Orthorhombic Ba2CoAuN2 from first principles

Ba2CoAuN2 was derived from Ca2CoCuN2 (Pmmm; itself a constructed crystal) by replacing Ca by Ba, then replacing Cu by Au.

Method
Structure relaxed by r2SCAN in the program VASP. Relaxed separately: PBEsol (VASP).

Computing times, on virtual CPUs of a shared AMD EPYC server
Method | k-points | One run
r2SCAN (VASP) | 6×6×4 | not given
r2SCAN (GPAW) | 6×6×4 | 23 min on 8 CPUs
PBEsol (VASP) | 6×6×4 | not given
TASK (VASP) | 6×6×4 | not given
HSE06 (VASP) | 4×4×2 | not given
PBEsol+DMFT (w2dynamics) | 10×8×4 | not given
One run is the wall time to compute the 12-atom cell from scratch, at fixed geometry with those k-points, plus any analysis of its bands, orbitals and charges, which differs between methods. DMFT's k-points and times are for primitive cells, which can have fewer atoms, and one run covers its bands and all the iterations of its loop.

r2SCAN tends to overstate a metal's moments. The density of states is a broadened average over interpolated bands, and can be 20% or more from the value at the Fermi level itself. Bulk Ba2CoAuN2 was computed with one antiparallel order, which can lower its symmetry. At its relaxed geometry under PBEsol, the parallel order ends about 25 meV per magnetic atom higher, and no other order was tried. That test may not hold for r2SCAN, which finds much larger moments.

Structure
The crystal is orthorhombic (Pmmm). Its 12-atom cell in extended XYZ format, in Å:
12
Lattice="-3.6327 -4.1293 0 -3.6327 4.1293 0 0 0 -8.1794" pbc="T T T"
N -5.449 0 0
N -3.633 -2.065 -4.09
N -1.816 0 0
N -3.633 2.065 -4.09
Ba 0 0 -6.093
Ba 0 0 -2.086
Ba -3.633 0 -6.093
Ba -3.633 0 -2.086
Co -1.816 -2.065 -4.09
Co -1.816 2.065 -4.09
Au -1.816 -2.065 0
Au -1.816 2.065 0

Stability
At 0 K, the machine-learned potential MACE-MPA-0 finds it unstable, with imaginary vibration at the zone centre (down to 26i cm⁻¹).

Properties
Method | Formation energy (eV/atom) | Volume per atom (Å³) | Density of states within 0.4 eV of E_F (states/eV per atom)
r2SCAN | −0.489 | 20.45 | 0.34
PBEsol | −0.441 | 19.49 | 0.46

It has no band gap in r2SCAN, and the states at the Fermi level are mainly Co d and Au d. In GPAW, r2SCAN gives a formation energy of −0.403 eV/atom. Local-orbital AM05 in the program SIESTA disagrees on the density of states within 0.4 eV of E_F, giving 0.66 states/eV per atom. Dynamical mean-field theory (PBEsol+DMFT in w2dynamics; U = 8.1 eV and J = 0.88 eV on Co d; a static U of 6 eV on N p) describes the paramagnet at 600 K. Such results depend on U and J, and some true Mott insulators stay metals. The paramagnet is a bad metal, in which d electrons of Co scatter too strongly to form quasiparticles, so it has no mass enhancement. It has unscreened d moments of up to 1.7 μB.